Relaxed structures from a DFT study of the reaction Si3H8(g) + H* → Si2H5* + SiH4(g) (exchange with a surface group; the molecule's Si atom gives one of its own H atoms to the leaving group, and takes the surface's) at a surface Ge atom on H-covered Ge(110)

They can include metastable forms and reference structures, such as a clean host or a free molecule. Learned potentials proposed many of the starting structures, and made any amorphous part.

A slab (Ge60H32Si3), relaxed in r2SCAN+rVV10 with the first 24 atoms held:
95
Lattice="12.0007 0 0 0 11.3144 0 0 0 30" pbc="T T F"
H 0 0.889 6
H 4 0.889 6
H 8.001 0.889 6
H 2 3.354 6
H 6 3.354 6
H 10.001 3.354 6
H 0 6.546 6
H 4 6.546 6
H 8.001 6.546 6
H 2 9.011 6
H 6 9.011 6
H 10.001 9.011 6
Ge 0 0 7.257
Ge 4 0 7.257
Ge 8.001 0 7.257
Ge 2 4.243 7.257
Ge 6 4.243 7.257
Ge 10.001 4.243 7.257
Ge 0 5.657 7.257
Ge 4 5.657 7.257
Ge 8.001 5.657 7.257
Ge 2 9.9 7.257
Ge 6 9.9 7.257
Ge 10.001 9.9 7.257
Ge 0 1.415 9.236
Ge 4 1.416 9.236
Ge 8 1.416 9.235
Ge 2 2.828 9.237
Ge 6 2.828 9.237
Ge 10 2.827 9.237
Ge -0.001 7.072 9.237
Ge 4 7.072 9.237
Ge 8 7.072 9.237
Ge 1.999 8.484 9.237
Ge 6 8.483 9.235
Ge 10 8.483 9.235
Ge 0 -0.001 11.227
Ge 3.999 -0.001 11.226
Ge 1.999 4.244 11.229
Ge 6.001 4.241 11.23
Ge 9.999 4.241 11.23
Ge 4 5.657 11.229
Ge 8 5.659 11.23
Ge 11.999 5.658 11.229
Ge 1.999 9.897 11.23
Ge 5.999 9.898 11.226
Ge 10 9.898 11.227
Ge 8 11.312 11.223
Ge 0.001 1.413 13.22
Ge 3.998 1.414 13.218
Ge 8 1.407 13.216
Ge 1.999 2.829 13.221
Ge 6.001 2.823 13.221
Ge 10 2.823 13.222
Ge 4.001 7.07 13.224
Ge 8 7.073 13.225
Ge 11.998 7.07 13.225
Ge 1.999 8.482 13.224
Ge 5.999 8.487 13.221
Ge 10 8.487 13.223
Ge 1.999 4.257 15.196
Ge 6 4.251 15.194
Ge 9.999 4.251 15.196
Ge 4.002 5.638 15.196
Ge 7.999 5.636 15.194
Ge 11.997 5.638 15.197
Ge 2 9.912 15.196
Ge 5.993 9.921 15.192
Ge 10.005 9.92 15.195
Ge 0.005 11.302 15.195
Ge 3.993 11.304 15.192
Ge 7.999 11.298 15.194
H 0.014 0.891 16.443
H 3.984 0.893 16.439
H 7.998 0.905 16.427
H 2 3.358 16.448
H 6.001 3.352 16.447
H 9.997 3.353 16.448
H 7.999 6.531 16.448
H 5.98 9.01 16.436
H 10.016 9.01 16.439
H 4.005 6.535 16.45
H 11.995 6.536 16.45
H 2.005 9.02 16.453
H 7.976 8.381 18.011
H 9.893 0.24 18.094
H 6.078 0.272 18.08
H 4.806 9.765 19.02
H 11.118 9.754 19.13
Si 7.961 9.278 19.198
Si 6.027 10.596 19.186
Si 9.895 10.593 19.227
H 7.947 8.42 20.416
H 5.927 0.023 20.47
H 9.95 0.055 20.493

A slab (Ge60H32Si3), relaxed in r2SCAN+rVV10 with the first 24 atoms held:
95
Lattice="12.0007 0 0 0 11.3144 0 0 0 30" pbc="T T F"
H 0 0.889 6
H 4 0.889 6
H 8.001 0.889 6
H 2 3.354 6
H 6 3.354 6
H 10.001 3.354 6
H 0 6.546 6
H 4 6.546 6
H 8.001 6.546 6
H 2 9.011 6
H 6 9.011 6
H 10.001 9.011 6
Ge 0 0 7.257
Ge 4 0 7.257
Ge 8.001 0 7.257
Ge 2 4.243 7.257
Ge 6 4.243 7.257
Ge 10.001 4.243 7.257
Ge 0 5.657 7.257
Ge 4 5.657 7.257
Ge 8.001 5.657 7.257
Ge 2 9.9 7.257
Ge 6 9.9 7.257
Ge 10.001 9.9 7.257
Ge 0 1.414 9.237
Ge 4.001 1.415 9.237
Ge 8 1.415 9.237
Ge 2 2.826 9.232
Ge 6 2.828 9.237
Ge 10 2.827 9.237
Ge 0 7.074 9.235
Ge 4.001 7.073 9.237
Ge 8 7.073 9.236
Ge 2 8.485 9.237
Ge 6 8.485 9.237
Ge 10 8.485 9.236
Ge 4 0 11.229
Ge 7.999 -0.001 11.228
Ge 2 4.246 11.217
Ge 6 4.244 11.227
Ge 10 4.244 11.227
Ge -0.001 5.66 11.226
Ge 4 5.66 11.231
Ge 8.001 5.66 11.229
Ge 2.001 9.897 11.232
Ge 5.999 9.897 11.23
Ge 10 9.899 11.228
Ge 0 11.313 11.229
Ge -0.001 1.415 13.219
Ge 4 1.416 13.22
Ge 8.001 1.415 13.22
Ge 1.999 2.828 13.202
Ge 6.001 2.828 13.219
Ge 10.001 2.83 13.22
Ge 3.999 7.066 13.233
Ge 8.001 7.074 13.223
Ge 11.999 7.073 13.221
Ge 2.001 8.485 13.23
Ge 5.998 8.484 13.226
Ge 10.001 8.489 13.223
Ge 1.991 4.257 15.171
Ge 6.005 4.251 15.196
Ge 9.998 4.256 15.195
Ge 4 5.629 15.207
Ge 7.999 5.642 15.194
Ge 11.994 5.644 15.193
Ge 2.002 9.921 15.201
Ge 6 9.919 15.195
Ge 10.004 9.921 15.195
Ge 0.003 11.307 15.197
Ge 4.002 11.306 15.196
Ge 8.001 11.301 15.193
H 0.003 0.894 16.448
H 4.009 0.892 16.447
H 7.999 0.885 16.445
H 1.975 3.32 16.396
H 6.021 3.347 16.443
H 9.995 3.356 16.445
H 0.001 6.545 16.441
H 7.999 6.536 16.449
H 10.004 9.024 16.449
H 3.994 6.525 16.46
H 2.001 9.027 16.456
H 5.998 9.025 16.45
H 4.027 3.158 18.059
H 0.131 4.061 18.287
H 1.87 5.716 18.515
H 2.388 1.492 18.641
Si 2.978 2.796 19.052
Si 1.322 4.456 19.083
H 0.881 4.725 20.477
H 5.09 1.595 21.122
Si 3.975 2.577 21.155
H 4.513 3.89 21.594
H 2.969 2.124 22.15

A slab (Ge60H32Si3), relaxed in r2SCAN+rVV10 with the first 24 atoms held:
95
Lattice="12.0007 0 0 0 11.3144 0 0 0 30" pbc="T T F"
H 0 0.889 6
H 4 0.889 6
H 8.001 0.889 6
H 2 3.354 6
H 6 3.354 6
H 10.001 3.354 6
H 0 6.546 6
H 4 6.546 6
H 8.001 6.546 6
H 2 9.011 6
H 6 9.011 6
H 10.001 9.011 6
Ge 0 0 7.257
Ge 4 0 7.257
Ge 8.001 0 7.257
Ge 2 4.243 7.257
Ge 6 4.243 7.257
Ge 10.001 4.243 7.257
Ge 0 5.657 7.257
Ge 4 5.657 7.257
Ge 8.001 5.657 7.257
Ge 2 9.9 7.257
Ge 6 9.9 7.257
Ge 10.001 9.9 7.257
Ge -0.001 1.415 9.236
Ge 4 1.416 9.236
Ge 7.999 1.415 9.236
Ge 1.999 2.826 9.235
Ge 6 2.827 9.237
Ge 9.999 2.827 9.236
Ge -0.001 7.074 9.234
Ge 4 7.073 9.234
Ge 7.999 7.072 9.237
Ge 1.999 8.485 9.237
Ge 5.999 8.485 9.236
Ge 9.999 8.485 9.237
Ge 3.998 0.003 11.23
Ge 7.997 0.002 11.229
Ge 11.999 0.002 11.229
Ge 1.998 4.241 11.225
Ge 5.999 4.24 11.231
Ge 9.999 4.24 11.228
Ge 3.999 5.656 11.222
Ge 7.999 5.656 11.228
Ge 11.999 5.656 11.223
Ge 1.999 9.901 11.229
Ge 5.998 9.9 11.228
Ge 9.998 9.901 11.228
Ge 0.001 1.414 13.224
Ge 3.996 1.416 13.225
Ge 7.997 1.413 13.225
Ge 1.997 2.835 13.224
Ge 5.997 2.83 13.229
Ge 9.998 2.825 13.222
Ge 3.997 7.069 13.212
Ge 7.997 7.072 13.219
Ge 11.998 7.07 13.213
Ge 1.998 8.484 13.22
Ge 5.996 8.484 13.219
Ge 9.999 8.484 13.218
Ge 1.995 4.265 15.199
Ge 5.996 4.264 15.201
Ge 9.996 4.258 15.191
Ge 3.997 5.648 15.189
Ge 7.998 5.645 15.193
Ge 11.991 5.647 15.188
Ge 2 9.908 15.199
Ge 5.996 9.911 15.193
Ge 10 9.91 15.193
Ge -0.001 11.294 15.195
Ge 3.997 11.298 15.197
Ge 7.998 11.292 15.194
H 4.001 0.887 16.445
H 7.997 0.873 16.449
H 11.999 0.875 16.449
H 1.994 3.352 16.44
H 9.997 3.364 16.445
H 8.011 6.546 16.443
H 4.006 6.574 16.421
H 11.972 6.562 16.427
H 5.997 9.01 16.443
H 10.001 9.013 16.446
H 5.993 3.372 16.457
H 2.002 9.007 16.45
H 1.737 5.722 17.998
H 4.252 8.312 18.426
H 3.837 4.666 18.531
Si 2.765 5.554 19.062
Si 3.644 7.65 19.608
H 2.559 8.514 20.14
H 1.14 3.264 20.571
H 4.685 7.505 20.657
Si 1.772 4.559 20.93
H 0.73 5.457 21.488
H 2.794 4.313 21.979

A slab (Ge60H28Si2), relaxed in r2SCAN+rVV10 with the first 24 atoms held:
90
Lattice="12.0007 0 0 0 11.3144 0 0 0 30" pbc="T T F"
H 0 0.889 6
H 4 0.889 6
H 8.001 0.889 6
H 2 3.354 6
H 6 3.354 6
H 10.001 3.354 6
H 0 6.546 6
H 4 6.546 6
H 8.001 6.546 6
H 2 9.011 6
H 6 9.011 6
H 10.001 9.011 6
Ge 0 0 7.257
Ge 4 0 7.257
Ge 8.001 0 7.257
Ge 2 4.243 7.257
Ge 6 4.243 7.257
Ge 10.001 4.243 7.257
Ge 0 5.657 7.257
Ge 4 5.657 7.257
Ge 8.001 5.657 7.257
Ge 2 9.9 7.257
Ge 6 9.9 7.257
Ge 10.001 9.9 7.257
Ge 0.001 1.416 9.236
Ge 4 1.415 9.237
Ge 7.999 1.416 9.235
Ge 2.002 2.829 9.236
Ge 5.999 2.829 9.235
Ge 10.001 2.828 9.236
Ge 0.002 7.074 9.234
Ge 4 7.071 9.243
Ge 7.999 7.073 9.235
Ge 2.001 8.484 9.236
Ge 5.999 8.483 9.235
Ge 10 8.482 9.234
Ge 2.003 4.243 11.229
Ge 5.998 4.246 11.225
Ge 10.003 4.25 11.222
Ge 0.004 5.661 11.226
Ge 4 5.664 11.248
Ge 8 5.66 11.227
Ge 2 9.897 11.227
Ge 6 9.895 11.228
Ge 9.999 9.895 11.226
Ge 4.001 11.311 11.228
Ge 8 11.312 11.224
Ge 11.998 11.31 11.223
Ge 4.003 1.405 13.224
Ge 8.007 1.427 13.205
Ge 11.994 1.414 13.21
Ge 1.998 2.812 13.208
Ge 5.999 2.826 13.21
Ge 10.003 2.838 13.211
Ge 0 7.071 13.223
Ge 8.001 7.07 13.224
Ge 1.996 8.49 13.227
Ge 6.005 8.489 13.229
Ge 10.001 8.486 13.223
Ge 3.998 7.081 13.254
Ge 8.017 0.011 15.178
Ge 2.002 4.239 15.174
Ge 5.99 4.254 15.18
Ge 10 4.257 15.19
Ge 0.005 5.634 15.189
Ge 7.995 5.636 15.194
Ge 3.99 5.65 15.241
Ge 1.995 9.927 15.194
Ge 6.03 9.935 15.188
Ge 10.004 9.924 15.19
Ge 4.009 11.294 15.205
Ge 11.999 11.312 15.188
H 8.017 0.905 16.432
H 11.995 0.898 16.438
H 5.998 3.347 16.427
H 1.994 3.352 16.436
H 10.003 3.354 16.439
H 0.001 6.531 16.441
H 7.99 6.535 16.446
H 1.963 9.029 16.445
H 6.092 9.049 16.443
H 9.995 9.035 16.448
H 4.008 0.884 16.453
Si 3.806 6.656 17.405
H 4.348 8.037 17.479
H 2.358 6.714 17.747
H 6.366 5.254 18.646
H 4.386 3.883 18.818
Si 4.908 5.269 18.931
H 4.699 5.746 20.322
